Relaxed structures: P-4m2 CdZnTe2(100) [zincblende (110)] on P-3m1 BaMg2P2(0001)

6 cells of CdZnTe2(100) on 10 of BaMg2P2(0001), with [011] along [1-100]; the film is strained by −0.1% and −3.2% in the plane and +1.9% along its normal. The learned potential PET-MAD placed the film on the substrate, for up to three pairs of terminations. DFT then relaxed up to 6 Å on each side of the interface, with the rest of the substrate held and the rest of the film rigid, and the same atoms of each slab alone.

The interface (30 Ba, 30 Cd, 60 Mg, 60 P, 60 Te and 30 Zn atoms), relaxed in r2SCAN+rVV10:
270
Lattice="0 7.5345 0 -21.7501 0 0 0 0 57.6" pbc="T T F"
Mg -19.581 1.257 6.951
Mg -15.231 1.257 6.951
Mg -10.881 1.257 6.951
Mg -6.531 1.257 6.951
Mg -2.181 1.257 6.951
Mg -17.406 5.025 6.951
Mg -13.056 5.025 6.951
Mg -8.706 5.025 6.951
Mg -4.356 5.025 6.951
Mg -0.006 5.025 6.951
P -17.404 2.511 7.503
P -13.054 2.511 7.503
P -8.704 2.511 7.503
P -4.354 2.511 7.503
P -0.004 2.511 7.503
P -19.579 6.279 7.503
P -15.229 6.279 7.503
P -10.879 6.279 7.503
P -6.529 6.279 7.503
P -2.179 6.279 7.503
Ba -17.399 0.003 9.684
Ba -13.049 0.003 9.684
Ba -8.699 0.003 9.684
Ba -4.349 0.003 9.684
Ba 0.001 0.003 9.684
Ba -19.574 3.77 9.684
Ba -15.224 3.77 9.684
Ba -10.874 3.77 9.684
Ba -6.524 3.77 9.684
Ba -2.174 3.77 9.684
P -19.575 1.256 11.769
P -15.225 1.256 11.769
P -10.875 1.256 11.769
P -6.525 1.256 11.769
P -2.175 1.256 11.769
P -17.4 5.023 11.769
P -13.05 5.023 11.769
P -8.7 5.023 11.769
P -4.35 5.023 11.769
P 0 5.023 11.769
Mg -17.4 2.511 12.528
Mg -13.05 2.511 12.528
Mg -8.7 2.511 12.528
Mg -4.35 2.511 12.528
Mg 0 2.511 12.528
Mg -19.575 6.279 12.528
Mg -15.225 6.279 12.528
Mg -10.875 6.279 12.528
Mg -6.525 6.279 12.528
Mg -2.175 6.279 12.528
Mg -19.575 1.256 14.385
Mg -15.225 1.256 14.385
Mg -10.875 1.256 14.385
Mg -6.525 1.256 14.385
Mg -2.175 1.256 14.385
Mg -17.4 5.023 14.385
Mg -13.05 5.023 14.385
Mg -8.7 5.023 14.385
Mg -4.35 5.023 14.385
Mg 0 5.023 14.385
P -17.4 2.511 15.144
P -13.05 2.511 15.144
P -8.7 2.511 15.144
P -4.35 2.511 15.144
P 0 2.511 15.144
P -19.575 6.279 15.144
P -15.225 6.279 15.144
P -10.875 6.279 15.144
P -6.525 6.279 15.144
P -2.175 6.279 15.144
Ba -17.4 0 17.246
Ba -13.05 0 17.246
Ba -8.7 0 17.246
Ba -4.35 0 17.246
Ba 0 0 17.246
Ba -19.575 3.767 17.246
Ba -15.225 3.767 17.246
Ba -10.875 3.767 17.246
Ba -6.525 3.767 17.246
Ba -2.175 3.767 17.246
P -19.575 1.256 19.347
P -15.225 1.256 19.347
P -10.875 1.256 19.347
P -6.525 1.256 19.347
P -2.175 1.256 19.347
P -17.4 5.023 19.347
P -13.05 5.023 19.347
P -8.7 5.023 19.347
P -4.35 5.023 19.347
P 0 5.023 19.347
Mg -17.4 2.511 20.106
Mg -13.05 2.511 20.106
Mg -8.7 2.511 20.106
Mg -4.35 2.511 20.106
Mg 0 2.511 20.106
Mg -19.575 6.279 20.106
Mg -15.225 6.279 20.106
Mg -10.875 6.279 20.106
Mg -6.525 6.279 20.106
Mg -2.175 6.279 20.106
Mg -19.575 1.256 21.963
Mg -15.225 1.256 21.963
Mg -10.875 1.256 21.963
Mg -6.525 1.256 21.963
Mg -2.175 1.256 21.963
Mg -17.4 5.023 21.963
Mg -13.05 5.023 21.963
Mg -8.7 5.023 21.963
Mg -4.35 5.023 21.963
Mg 0 5.023 21.963
P -17.4 2.511 22.722
P -13.05 2.511 22.722
P -8.7 2.511 22.722
P -4.35 2.511 22.722
P 0 2.511 22.722
P -19.575 6.279 22.722
P -15.225 6.279 22.722
P -10.875 6.279 22.722
P -6.525 6.279 22.722
P -2.175 6.279 22.722
Ba -15.222 3.768 24.735
Ba -12.998 0.01 24.769
Ba -8.769 0.077 24.817
Ba -19.492 3.71 24.802
Ba -10.891 3.787 24.845
Ba -6.562 3.804 24.823
Ba -17.425 7.461 24.842
Ba -4.352 0.007 24.86
Ba -2.201 3.761 24.853
Ba -21.724 7.517 24.869
P -15.228 1.204 26.494
P -21.712 4.936 26.676
P -8.751 5.154 26.75
P -6.603 1.305 26.773
P -13.079 5.035 26.762
P -2.084 1.32 27.105
P -17.197 4.908 27.107
P -10.943 1.444 27.314
P -4.383 5.064 27.34
P -19.505 1.041 27.424
Mg -15.091 6.382 27.468
Mg -13.383 2.619 27.581
Mg -6.67 6.407 27.576
Mg -4.461 2.369 27.678
Mg -21.589 2.593 27.668
Mg -8.629 2.74 27.744
Mg -19.545 5.854 27.696
Mg -10.968 6.235 27.656
Mg -17.168 2.257 27.815
Mg -1.991 6.23 27.834
Cd -11.492 1.813 29.802
Cd -16.571 4.544 29.824
Cd -4.983 4.638 29.845
Cd -19.856 0.203 29.908
Cd -2.01 1.616 29.86
Te -15.209 2.044 30.061
Te -7.881 4.045 30.25
Te -19.287 4.701 30.291
Te -11.868 6.623 30.305
Te -0.787 6.738 30.327
Te -4.676 1.85 30.405
Cd -9.192 6.371 30.753
Te -15.366 5.847 32.14
Te -0.841 3.141 32.154
Zn -16.069 0.894 32.284
Te -18.764 1.048 32.3
Te -11.546 3.123 32.277
Te -4.31 5.768 32.317
Te -7.973 0.642 32.439
Zn -8.894 3.118 32.501
Zn -19.986 3.409 32.461
Zn -12.772 5.486 32.464
Zn -1.669 5.61 32.506
Zn -5.333 0.605 32.605
Cd -1.666 1.927 34.525
Cd -16.25 4.541 34.485
Cd -19.793 7.091 34.456
Te -15.389 1.865 34.642
Cd -12.603 1.87 34.588
Cd -5.319 4.448 34.556
Te -11.84 6.717 34.607
Te -4.468 1.809 34.721
Te -8.103 4.283 34.685
Te -19.045 4.408 34.689
Te -0.838 6.801 34.669
Cd -9.061 6.896 34.673
Zn -16.24 0.636 36.864
Zn -5.365 0.636 36.864
Te -18.881 0.709 36.864
Te -8.005 0.709 36.864
Zn -19.865 3.147 36.864
Zn -8.99 3.147 36.864
Te -11.63 3.22 36.864
Te -0.755 3.22 36.864
Te -15.255 5.731 36.864
Zn -12.615 5.659 36.864
Te -4.38 5.731 36.864
Zn -1.74 5.659 36.864
Te -15.418 1.766 39.121
Te -4.543 1.766 39.121
Cd -12.63 1.912 39.12
Cd -1.754 1.912 39.12
Te -19.043 4.277 39.121
Te -8.168 4.277 39.121
Cd -16.255 4.423 39.12
Cd -5.379 4.423 39.12
Te -11.793 6.788 39.121
Te -0.918 6.788 39.121
Cd -19.88 6.935 39.12
Cd -9.005 6.935 39.12
Zn -16.24 0.636 41.377
Zn -5.365 0.636 41.377
Te -18.881 0.709 41.377
Te -8.005 0.709 41.377
Zn -19.865 3.147 41.377
Zn -8.99 3.147 41.377
Te -11.63 3.22 41.377
Te -0.755 3.22 41.377
Te -15.255 5.731 41.377
Zn -12.615 5.659 41.377
Te -4.38 5.731 41.377
Zn -1.74 5.659 41.377
Te -15.418 1.766 43.634
Te -4.543 1.766 43.634
Cd -12.63 1.912 43.634
Cd -1.754 1.912 43.634
Te -19.043 4.277 43.634
Te -8.168 4.277 43.634
Cd -16.255 4.423 43.634
Cd -5.379 4.423 43.634
Te -11.793 6.788 43.634
Te -0.918 6.788 43.634
Cd -19.88 6.935 43.634
Cd -9.005 6.935 43.634
Zn -16.24 0.636 45.89
Zn -5.365 0.636 45.89
Te -18.881 0.709 45.89
Te -8.005 0.709 45.89
Zn -19.865 3.147 45.89
Zn -8.99 3.147 45.89
Te -11.63 3.22 45.89
Te -0.755 3.22 45.89
Te -15.255 5.731 45.89
Zn -12.615 5.659 45.89
Te -4.38 5.731 45.89
Zn -1.74 5.659 45.89
Te -15.381 1.82 48.07
Te -4.506 1.82 48.07
Te -19.006 4.332 48.07
Te -8.131 4.332 48.07
Te -11.756 6.843 48.07
Te -0.881 6.843 48.07
Cd -12.572 1.988 48.264
Cd -1.697 1.988 48.264
Cd -16.197 4.5 48.264
Cd -5.322 4.5 48.264
Cd -19.822 7.011 48.264
Cd -8.947 7.011 48.264
Zn -16.494 0.304 49.853
Zn -5.619 0.304 49.853
Zn -20.119 2.816 49.853
Zn -9.244 2.816 49.853
Zn -12.869 5.327 49.853
Zn -1.994 5.327 49.853
Te -18.944 0.641 50.662
Te -8.069 0.641 50.662
Te -11.694 3.152 50.662
Te -0.819 3.152 50.662
Te -15.319 5.664 50.662
Te -4.444 5.664 50.662

The strained slab of P-4m2 CdZnTe2(100) [zincblende (110)] alone (30 Cd, 60 Te and 30 Zn atoms), relaxed in r2SCAN+rVV10:
120
Lattice="0 7.5345 0 -21.7501 0 0 0 0 34.56" pbc="T T F"
Te -15.556 1.571 6.922
Te -4.681 1.573 6.918
Te -19.182 4.083 6.919
Te -8.305 4.085 6.918
Te -11.931 6.595 6.919
Te -1.056 6.597 6.919
Cd -12.918 1.51 7.653
Cd -2.044 1.512 7.652
Cd -16.544 4.021 7.656
Cd -5.668 4.024 7.653
Cd -20.168 6.535 7.653
Cd -9.293 6.535 7.654
Zn -16.218 0.642 9.272
Zn -5.342 0.644 9.27
Zn -19.842 3.154 9.271
Zn -8.965 3.155 9.27
Zn -12.591 5.666 9.27
Zn -1.718 5.666 9.27
Te -18.873 0.701 9.372
Te -7.998 0.701 9.372
Te -11.621 3.214 9.372
Te -0.748 3.213 9.372
Te -15.248 5.725 9.373
Te -4.374 5.726 9.372
Te -15.423 1.752 11.572
Te -4.549 1.752 11.572
Cd -12.633 1.9 11.627
Cd -1.759 1.9 11.627
Te -19.049 4.263 11.572
Te -8.174 4.263 11.572
Cd -16.259 4.411 11.628
Cd -5.384 4.411 11.627
Te -11.798 6.773 11.572
Te -0.924 6.774 11.571
Cd -19.884 6.923 11.628
Cd -9.009 6.923 11.628
Zn -16.219 0.638 13.845
Zn -5.344 0.638 13.845
Te -18.86 0.711 13.845
Te -7.985 0.711 13.845
Zn -19.844 3.15 13.845
Zn -8.969 3.15 13.845
Te -11.61 3.223 13.845
Te -0.735 3.223 13.845
Te -15.235 5.734 13.845
Zn -12.594 5.661 13.845
Te -4.36 5.734 13.845
Zn -1.719 5.661 13.845
Te -15.397 1.768 16.101
Te -4.522 1.768 16.101
Cd -12.609 1.915 16.101
Cd -1.734 1.915 16.101
Te -19.022 4.28 16.101
Te -8.147 4.28 16.101
Cd -16.234 4.426 16.101
Cd -5.359 4.426 16.101
Te -11.772 6.791 16.101
Te -0.897 6.791 16.101
Cd -19.859 6.938 16.101
Cd -8.984 6.938 16.101
Zn -16.219 0.638 18.358
Zn -5.344 0.638 18.358
Te -18.86 0.711 18.358
Te -7.985 0.711 18.358
Zn -19.844 3.15 18.358
Zn -8.969 3.15 18.358
Te -11.61 3.223 18.358
Te -0.735 3.223 18.358
Te -15.235 5.734 18.358
Zn -12.594 5.661 18.358
Te -4.36 5.734 18.358
Zn -1.719 5.661 18.358
Te -15.397 1.768 20.615
Te -4.522 1.768 20.615
Cd -12.609 1.915 20.614
Cd -1.734 1.915 20.614
Te -19.022 4.28 20.615
Te -8.147 4.28 20.615
Cd -16.234 4.426 20.614
Cd -5.359 4.426 20.614
Te -11.772 6.791 20.615
Te -0.897 6.791 20.615
Cd -19.859 6.938 20.614
Cd -8.984 6.938 20.614
Zn -16.219 0.638 22.871
Zn -5.344 0.638 22.871
Te -18.86 0.711 22.871
Te -7.985 0.711 22.871
Zn -19.844 3.15 22.871
Zn -8.969 3.15 22.871
Te -11.61 3.223 22.871
Te -0.735 3.223 22.871
Te -15.235 5.734 22.871
Zn -12.594 5.661 22.871
Te -4.36 5.734 22.871
Zn -1.719 5.661 22.871
Te -15.361 1.823 25.051
Te -4.486 1.823 25.051
Te -18.986 4.334 25.051
Te -8.111 4.334 25.051
Te -11.736 6.846 25.051
Te -0.861 6.846 25.051
Cd -12.551 1.991 25.245
Cd -1.676 1.991 25.245
Cd -16.177 4.503 25.245
Cd -5.301 4.503 25.245
Cd -19.802 7.014 25.245
Cd -8.926 7.014 25.245
Zn -16.473 0.307 26.833
Zn -5.598 0.307 26.833
Zn -20.099 2.819 26.833
Zn -9.223 2.819 26.833
Zn -12.848 5.33 26.833
Zn -1.973 5.33 26.833
Te -18.923 0.643 27.642
Te -8.048 0.643 27.642
Te -11.673 3.155 27.642
Te -0.798 3.155 27.642
Te -15.298 5.666 27.642
Te -4.423 5.666 27.642

The interface (30 Ba, 30 Cd, 60 Mg, 60 P, 60 Te and 30 Zn atoms), relaxed in r2SCAN+rVV10:
270
Lattice="0 7.5345 0 -21.7501 0 0 0 0 57.6" pbc="T T F"
Mg -19.581 1.257 6.852
Mg -15.231 1.257 6.852
Mg -10.881 1.257 6.852
Mg -6.531 1.257 6.852
Mg -2.181 1.257 6.852
Mg -17.406 5.025 6.852
Mg -13.056 5.025 6.852
Mg -8.706 5.025 6.852
Mg -4.356 5.025 6.852
Mg -0.006 5.025 6.852
P -17.404 2.511 7.404
P -13.054 2.511 7.404
P -8.704 2.511 7.404
P -4.354 2.511 7.404
P -0.004 2.511 7.404
P -19.579 6.279 7.404
P -15.229 6.279 7.404
P -10.879 6.279 7.404
P -6.529 6.279 7.404
P -2.179 6.279 7.404
Ba -17.399 0.003 9.585
Ba -13.049 0.003 9.585
Ba -8.699 0.003 9.585
Ba -4.349 0.003 9.585
Ba 0.001 0.003 9.585
Ba -19.574 3.77 9.585
Ba -15.224 3.77 9.585
Ba -10.874 3.77 9.585
Ba -6.524 3.77 9.585
Ba -2.174 3.77 9.585
P -19.575 1.256 11.67
P -15.225 1.256 11.67
P -10.875 1.256 11.67
P -6.525 1.256 11.67
P -2.175 1.256 11.67
P -17.4 5.023 11.67
P -13.05 5.023 11.67
P -8.7 5.023 11.67
P -4.35 5.023 11.67
P 0 5.023 11.67
Mg -17.4 2.511 12.429
Mg -13.05 2.511 12.429
Mg -8.7 2.511 12.429
Mg -4.35 2.511 12.429
Mg 0 2.511 12.429
Mg -19.575 6.279 12.429
Mg -15.225 6.279 12.429
Mg -10.875 6.279 12.429
Mg -6.525 6.279 12.429
Mg -2.175 6.279 12.429
Mg -19.575 1.256 14.287
Mg -15.225 1.256 14.287
Mg -10.875 1.256 14.287
Mg -6.525 1.256 14.287
Mg -2.175 1.256 14.287
Mg -17.4 5.023 14.287
Mg -13.05 5.023 14.287
Mg -8.7 5.023 14.287
Mg -4.35 5.023 14.287
Mg 0 5.023 14.287
P -17.4 2.511 15.045
P -13.05 2.511 15.045
P -8.7 2.511 15.045
P -4.35 2.511 15.045
P 0 2.511 15.045
P -19.575 6.279 15.045
P -15.225 6.279 15.045
P -10.875 6.279 15.045
P -6.525 6.279 15.045
P -2.175 6.279 15.045
Ba -17.4 0 17.147
Ba -13.05 0 17.147
Ba -8.7 0 17.147
Ba -4.35 0 17.147
Ba 0 0 17.147
Ba -19.575 3.767 17.147
Ba -15.225 3.767 17.147
Ba -10.875 3.767 17.147
Ba -6.525 3.767 17.147
Ba -2.175 3.767 17.147
P -19.575 1.256 19.249
P -15.225 1.256 19.249
P -10.875 1.256 19.249
P -6.525 1.256 19.249
P -2.175 1.256 19.249
P -17.4 5.023 19.249
P -13.05 5.023 19.249
P -8.7 5.023 19.249
P -4.35 5.023 19.249
P 0 5.023 19.249
Mg -17.4 2.511 20.008
Mg -13.05 2.511 20.008
Mg -8.7 2.511 20.008
Mg -4.35 2.511 20.008
Mg 0 2.511 20.008
Mg -19.575 6.279 20.008
Mg -15.225 6.279 20.008
Mg -10.875 6.279 20.008
Mg -6.525 6.279 20.008
Mg -2.175 6.279 20.008
Mg -19.575 1.256 21.865
Mg -15.225 1.256 21.865
Mg -10.875 1.256 21.865
Mg -6.525 1.256 21.865
Mg -2.175 1.256 21.865
Mg -17.4 5.023 21.865
Mg -13.05 5.023 21.865
Mg -8.7 5.023 21.865
Mg -4.35 5.023 21.865
Mg 0 5.023 21.865
P -17.4 2.511 22.624
P -13.05 2.511 22.624
P -8.7 2.511 22.624
P -4.35 2.511 22.624
P 0 2.511 22.624
P -19.575 6.279 22.624
P -15.225 6.279 22.624
P -10.875 6.279 22.624
P -6.525 6.279 22.624
P -2.175 6.279 22.624
Ba -8.735 0.07 24.702
Ba -15.193 3.731 24.665
Ba -19.548 3.755 24.695
Ba -10.889 3.79 24.693
Ba -6.559 3.79 24.736
Ba -2.183 3.777 24.749
Ba -17.39 7.505 24.73
Ba -13.006 7.525 24.685
Ba -0.015 7.482 24.739
Ba -4.389 0.016 24.77
P -8.745 5.12 26.612
P -15.206 1.181 26.665
P -2.152 1.273 26.701
P -17.33 4.932 26.702
P -10.867 1.337 26.831
P -6.585 1.334 26.84
P -21.747 4.95 26.812
P -13.057 5.002 26.809
Mg -15.194 6.244 27.344
Mg -13.082 2.505 27.385
Mg -10.925 6.327 27.45
Mg -8.738 2.677 27.504
P -4.398 5.133 27.501
P -19.499 1.129 27.632
Mg -4.354 2.379 27.603
Mg -17.199 2.496 27.648
Mg -0.038 2.487 27.582
Mg -19.505 5.955 27.589
Mg -6.721 6.413 27.554
Mg -2.03 6.4 27.75
Zn -5.032 4.802 29.764
Zn -19.76 0.365 29.864
Te -7.913 4.753 30.1
Te -15.202 2.579 30.167
Te -11.624 7.317 30.208
Te -0.707 7.414 30.184
Te -18.844 5.157 30.271
Te -4.364 2.293 30.392
Zn -1.896 2.017 30.944
Zn -12.716 2.054 30.889
Zn -16.401 4.762 30.922
Zn -9.126 6.91 30.858
Te -19.022 1.124 32.4
Te -4.482 5.883 32.365
Cd -16.256 1.322 32.477
Cd -8.705 3.682 32.531
Cd -19.78 3.812 32.515
Cd -1.724 6.243 32.518
Te -8.084 0.95 32.639
Cd -12.518 6.098 32.554
Cd -5.288 0.963 32.666
Te -11.575 3.489 32.688
Te -0.81 3.589 32.681
Te -15.299 6.214 32.733
Zn -5.196 4.92 34.746
Zn -19.751 7.508 34.733
Te -4.283 2.442 34.819
Te -15.179 2.498 34.802
Te -18.798 5.045 34.829
Te -7.86 4.976 34.848
Te -11.545 7.462 34.818
Te -0.654 7.486 34.802
Zn -12.537 2.368 34.885
Zn -1.641 2.379 34.87
Zn -16.172 4.933 34.876
Zn -8.909 7.391 34.886
Te -18.943 1.028 37.083
Te -8.068 1.028 37.083
Cd -16.154 1.174 37.083
Cd -5.279 1.174 37.083
Te -11.693 3.539 37.083
Te -0.818 3.539 37.083
Cd -19.779 3.685 37.083
Cd -8.904 3.685 37.083
Te -15.318 6.051 37.083
Te -4.443 6.051 37.083
Cd -12.529 6.197 37.083
Cd -1.654 6.197 37.083
Zn -12.514 2.409 39.339
Zn -1.639 2.409 39.339
Te -15.155 2.482 39.34
Te -4.28 2.482 39.34
Zn -16.139 4.921 39.339
Zn -5.264 4.921 39.339
Te -18.78 4.994 39.34
Te -7.905 4.994 39.34
Zn -19.764 7.432 39.339
Zn -8.889 7.432 39.339
Te -11.53 7.505 39.34
Te -0.655 7.505 39.34
Te -18.943 1.028 41.596
Te -8.068 1.028 41.596
Cd -16.154 1.174 41.596
Cd -5.279 1.174 41.596
Te -11.693 3.539 41.596
Te -0.818 3.539 41.596
Cd -19.779 3.685 41.596
Cd -8.904 3.685 41.596
Te -15.318 6.051 41.596
Te -4.443 6.051 41.596
Cd -12.529 6.197 41.596
Cd -1.654 6.197 41.596
Zn -12.514 2.409 43.853
Zn -1.639 2.409 43.853
Te -15.155 2.482 43.853
Te -4.28 2.482 43.853
Zn -16.139 4.921 43.853
Zn -5.264 4.921 43.853
Te -18.78 4.994 43.853
Te -7.905 4.994 43.853
Zn -19.764 7.432 43.853
Zn -8.889 7.432 43.853
Te -11.53 7.505 43.853
Te -0.655 7.505 43.853
Te -18.943 1.028 46.109
Te -8.068 1.028 46.109
Cd -16.154 1.174 46.109
Cd -5.279 1.174 46.109
Te -11.693 3.539 46.109
Te -0.818 3.539 46.109
Cd -19.779 3.685 46.109
Cd -8.904 3.685 46.109
Te -15.318 6.051 46.109
Te -4.443 6.051 46.109
Cd -12.529 6.197 46.109
Cd -1.654 6.197 46.109
Te -15.134 2.5 48.342
Te -4.259 2.5 48.342
Te -18.759 5.011 48.342
Te -7.884 5.011 48.342
Te -11.509 7.523 48.342
Te -0.634 7.523 48.342
Zn -12.474 2.446 48.418
Zn -1.599 2.446 48.418
Zn -16.099 4.957 48.418
Zn -5.224 4.957 48.418
Zn -19.725 7.469 48.418
Zn -8.849 7.469 48.418
Cd -16.431 0.797 50.057
Cd -5.556 0.797 50.057
Cd -20.056 3.308 50.057
Cd -9.181 3.308 50.057
Cd -12.806 5.82 50.057
Cd -1.931 5.82 50.057
Te -19.07 0.854 50.777
Te -8.195 0.854 50.777
Te -11.82 3.366 50.777
Te -0.945 3.366 50.777
Te -15.446 5.877 50.777
Te -4.57 5.877 50.777

The strained slab of P-4m2 CdZnTe2(100) [zincblende (110)] alone (30 Cd, 60 Te and 30 Zn atoms), relaxed in r2SCAN+rVV10:
120
Lattice="0 7.5345 0 -21.7501 0 0 0 0 34.56" pbc="T T F"
Te -15.235 2.403 6.914
Te -4.361 2.401 6.912
Te -18.86 4.913 6.912
Te -7.987 4.912 6.912
Te -11.61 7.425 6.913
Te -0.736 7.426 6.914
Zn -12.79 2.059 7.745
Zn -1.917 2.059 7.747
Zn -16.416 4.571 7.745
Zn -5.54 4.571 7.745
Zn -20.042 7.083 7.745
Zn -9.165 7.08 7.746
Cd -16.135 1.212 9.286
Cd -5.26 1.212 9.286
Cd -19.76 3.724 9.286
Cd -8.885 3.722 9.286
Cd -12.509 6.234 9.286
Cd -1.634 6.234 9.287
Te -18.936 1.054 9.538
Te -8.061 1.052 9.538
Te -11.687 3.564 9.538
Te -0.811 3.564 9.538
Te -15.311 6.075 9.538
Te -4.436 6.076 9.539
Te -15.18 2.454 11.658
Te -4.304 2.455 11.658
Te -18.805 4.966 11.658
Te -7.93 4.966 11.658
Te -11.554 7.477 11.658
Te -0.679 7.477 11.658
Zn -12.534 2.386 11.751
Zn -1.659 2.386 11.751
Zn -16.159 4.898 11.751
Zn -5.284 4.898 11.751
Zn -19.784 7.409 11.751
Zn -8.909 7.409 11.751
Te -18.944 1.034 13.954
Te -8.069 1.034 13.954
Cd -16.156 1.18 13.954
Cd -5.281 1.18 13.954
Te -11.694 3.545 13.954
Te -0.819 3.545 13.954
Cd -19.781 3.691 13.954
Cd -8.906 3.691 13.954
Te -15.319 6.057 13.954
Te -4.444 6.057 13.954
Cd -12.531 6.203 13.954
Cd -1.656 6.203 13.954
Zn -12.516 2.415 16.21
Zn -1.641 2.415 16.21
Te -15.157 2.488 16.21
Te -4.282 2.488 16.21
Zn -16.141 4.927 16.21
Zn -5.266 4.927 16.21
Te -18.782 5 16.21
Te -7.907 5 16.21
Zn -19.766 7.438 16.21
Zn -8.891 7.438 16.21
Te -11.532 7.511 16.21
Te -0.657 7.511 16.21
Te -18.944 1.034 18.467
Te -8.069 1.034 18.467
Cd -16.156 1.18 18.467
Cd -5.281 1.18 18.467
Te -11.694 3.545 18.467
Te -0.819 3.545 18.467
Cd -19.781 3.691 18.467
Cd -8.906 3.691 18.467
Te -15.319 6.057 18.467
Te -4.444 6.057 18.467
Cd -12.531 6.203 18.467
Cd -1.656 6.203 18.467
Zn -12.516 2.415 20.723
Zn -1.641 2.415 20.723
Te -15.157 2.488 20.724
Te -4.282 2.488 20.724
Zn -16.141 4.927 20.723
Zn -5.266 4.927 20.723
Te -18.782 5 20.724
Te -7.907 5 20.724
Zn -19.766 7.438 20.723
Zn -8.891 7.438 20.723
Te -11.532 7.511 20.724
Te -0.657 7.511 20.724
Te -18.944 1.034 22.98
Te -8.069 1.034 22.98
Cd -16.156 1.18 22.98
Cd -5.281 1.18 22.98
Te -11.694 3.545 22.98
Te -0.819 3.545 22.98
Cd -19.781 3.691 22.98
Cd -8.906 3.691 22.98
Te -15.319 6.057 22.98
Te -4.444 6.057 22.98
Cd -12.531 6.203 22.98
Cd -1.656 6.203 22.98
Te -15.135 2.506 25.212
Te -4.26 2.506 25.212
Te -18.76 5.017 25.212
Te -7.885 5.017 25.212
Te -11.51 7.529 25.212
Te -0.635 7.529 25.212
Zn -12.476 2.452 25.288
Zn -1.601 2.452 25.288
Zn -16.101 4.963 25.288
Zn -5.226 4.963 25.288
Zn -19.726 7.475 25.288
Zn -8.851 7.475 25.288
Cd -16.432 0.803 26.927
Cd -5.557 0.803 26.927
Cd -20.057 3.314 26.927
Cd -9.182 3.314 26.927
Cd -12.807 5.826 26.927
Cd -1.932 5.826 26.927
Te -19.072 0.86 27.648
Te -8.197 0.86 27.648
Te -11.822 3.372 27.648
Te -0.947 3.372 27.648
Te -15.447 5.883 27.648
Te -4.572 5.883 27.648
